Relaxed structures: R-3m Ti5Al2C3(0001) on Fm-3m PbS(111)

7 cells of Ti5Al2C3(0001) on 4 of PbS(111), with [1-540] along [01-1]; the film is strained by +3.8% and +3.8% in the plane and −1.9% along its normal. The learned potential PET-MAD placed the film on the substrate, for up to three pairs of terminations. DFT then relaxed up to 6 Å on each side of the interface, with the rest of the substrate held and the rest of the film rigid, and the same atoms of each slab alone.

The interface (14 Al, 21 C, 28 Pb, 28 S and 35 Ti atoms), relaxed in r2SCAN+rVV10:
126
Lattice="4.2033 7.2804 0 -8.4066 0 0 0 0 51.84" pbc="T T F"
Pb -2.098 6.238 6.657
Pb 2.106 6.238 6.657
S -4.202 5.035 7.968
S 0.001 5.035 7.968
S -6.309 1.086 8.175
S -2.106 1.086 8.175
Pb -4.207 0.047 9.808
Pb -0.003 0.047 9.808
Pb -6.3 3.638 9.814
Pb -2.097 3.638 9.814
S -4.202 2.513 11.482
S 0.001 2.513 11.482
S -2.103 5.988 11.577
S 2.101 5.988 11.577
Pb -6.305 1.213 13.261
Pb -2.102 1.213 13.261
Pb -4.203 4.854 13.261
Pb 0 4.854 13.261
S -4.203 0 14.977
S 0 0 14.977
S -2.102 3.64 14.977
S 2.102 3.64 14.977
Pb -4.203 2.427 16.693
Pb 0 2.427 16.693
Pb -2.102 6.067 16.693
Pb 2.102 6.067 16.693
S -6.305 1.213 18.409
S -2.102 1.213 18.409
S -4.203 4.854 18.409
S 0 4.854 18.409
Pb -4.203 0 20.125
Pb 0 0 20.125
Pb -2.102 3.64 20.125
Pb 2.102 3.64 20.125
S -4.203 2.427 21.841
S 0 2.427 21.841
S -2.102 6.067 21.841
S 2.102 6.067 21.841
Pb -6.305 1.213 23.557
Pb -2.102 1.213 23.557
Pb -4.203 4.854 23.557
Pb 0 4.854 23.557
S -6.296 3.605 25.17
S -4.306 0.015 25.321
S -2.05 3.587 25.283
S 0.039 0.092 25.37
Pb -4.294 2.38 26.747
Pb -2.159 6.165 26.838
Pb 0.004 2.422 26.914
Pb 1.375 5.386 29.068
Pb -2.183 1.48 29.234
Pb -5.297 0.543 29.312
S -4.606 3.49 29.933
S -1.511 4.75 29.908
S -4.219 6.744 29.899
S 0.779 2.556 30.028
Ti -3.436 0.114 31.707
Ti -0.389 1.163 31.666
Ti -5.867 2.28 31.681
Ti -2.857 3.288 31.653
Ti 0.123 4.247 31.674
Ti -5.219 5.335 31.653
Ti -2.271 6.339 31.659
C -7.052 0.815 32.726
C -4.027 1.848 32.707
C -1.047 2.9 32.724
C 1.961 3.94 32.736
C -3.449 4.982 32.717
C -0.447 6.035 32.717
C 2.545 7.053 32.716
Ti -5.266 0.477 33.98
Ti -2.237 1.521 33.98
Ti 0.757 2.551 34.007
Ti -4.634 3.59 33.998
Ti -1.644 4.633 33.998
Ti 1.358 5.653 33.98
Ti -4.056 6.713 33.995
C -3.448 0.127 35.275
C -0.447 1.163 35.266
C -5.848 2.202 35.264
C -2.851 3.246 35.265
C 0.154 4.288 35.264
C -5.251 5.326 35.268
C -2.244 6.366 35.269
Ti -7.052 0.815 36.307
Ti -4.05 1.855 36.307
Ti -1.048 2.895 36.307
Ti 1.955 3.935 36.307
Ti -3.45 4.975 36.307
Ti -0.447 6.015 36.307
Ti 2.555 7.055 36.307
Al -5.251 0.471 38.563
Al -2.249 1.512 38.563
Al 0.754 2.552 38.563
Al -4.651 3.592 38.563
Al -1.648 4.632 38.563
Al 1.354 5.672 38.563
Al -4.05 6.712 38.563
Ti -7.053 0.818 40.772
Ti -4.051 1.858 40.772
Ti -1.049 2.898 40.772
Ti 1.954 3.938 40.772
Ti -3.451 4.979 40.772
Ti -0.448 6.019 40.772
Ti 2.554 7.059 40.772
C -3.451 0.127 41.893
C -0.448 1.167 41.893
C -5.853 2.207 41.893
C -2.85 3.247 41.893
C 0.152 4.287 41.893
C -5.252 5.327 41.893
C -2.25 6.367 41.893
Ti -5.252 0.473 43.021
Ti -2.25 1.513 43.021
Ti 0.753 2.553 43.021
Ti -4.651 3.593 43.021
Ti -1.649 4.633 43.021
Ti 1.353 5.673 43.021
Ti -4.051 6.713 43.021
Al -7.051 0.829 45.205
Al -4.049 1.869 45.205
Al -1.046 2.909 45.205
Al 1.956 3.949 45.205
Al -3.448 4.989 45.205
Al -0.446 6.029 45.205
Al 2.557 7.069 45.205

The strained slab of R-3m Ti5Al2C3(0001) alone (14 Al, 21 C and 35 Ti atoms), relaxed in r2SCAN+rVV10:
70
Lattice="4.2033 7.2804 0 -8.4066 0 0 0 0 26.88" pbc="T T F"
Ti -3.447 0.116 6.676
Ti -0.445 1.156 6.676
Ti -5.849 2.196 6.676
Ti -2.847 3.236 6.676
Ti 0.156 4.276 6.676
Ti -5.249 5.316 6.676
Ti -2.246 6.356 6.676
C -7.053 0.804 7.622
C -4.051 1.845 7.622
C -1.048 2.885 7.622
C 1.954 3.925 7.622
C -3.45 4.965 7.622
C -0.448 6.005 7.622
C 2.555 7.045 7.622
Ti -5.252 0.458 8.954
Ti -2.249 1.498 8.954
Ti 0.753 2.538 8.954
Ti -4.651 3.578 8.954
Ti -1.649 4.618 8.954
Ti 1.353 5.658 8.954
Ti -4.051 6.698 8.954
C -3.452 0.112 10.213
C -0.45 1.152 10.213
C -5.854 2.192 10.213
C -2.851 3.232 10.213
C 0.151 4.272 10.213
C -5.253 5.312 10.213
C -2.251 6.352 10.213
Ti -7.057 0.803 11.248
Ti -4.054 1.843 11.248
Ti -1.052 2.884 11.248
Ti 1.95 3.924 11.248
Ti -3.454 4.964 11.248
Ti -0.451 6.004 11.248
Ti 2.551 7.044 11.248
Al -5.255 0.46 13.504
Al -2.253 1.5 13.504
Al 0.749 2.541 13.504
Al -4.655 3.581 13.504
Al -1.653 4.621 13.504
Al 1.35 5.661 13.504
Al -4.054 6.701 13.504
Ti -7.058 0.807 15.713
Ti -4.055 1.847 15.713
Ti -1.053 2.887 15.713
Ti 1.95 3.927 15.713
Ti -3.455 4.967 15.713
Ti -0.452 6.008 15.713
Ti 2.55 7.048 15.713
C -3.455 0.116 16.834
C -0.452 1.156 16.834
C -5.857 2.196 16.834
C -2.854 3.236 16.834
C 0.148 4.276 16.834
C -5.256 5.316 16.834
C -2.254 6.356 16.834
Ti -5.256 0.462 17.962
Ti -2.254 1.502 17.962
Ti 0.749 2.542 17.962
Ti -4.656 3.582 17.962
Ti -1.653 4.622 17.962
Ti 1.349 5.662 17.962
Ti -4.055 6.702 17.962
Al -7.055 0.818 20.146
Al -4.053 1.858 20.146
Al -1.051 2.898 20.146
Al 1.952 3.938 20.146
Al -3.452 4.978 20.146
Al -0.45 6.018 20.146
Al 2.552 7.058 20.146
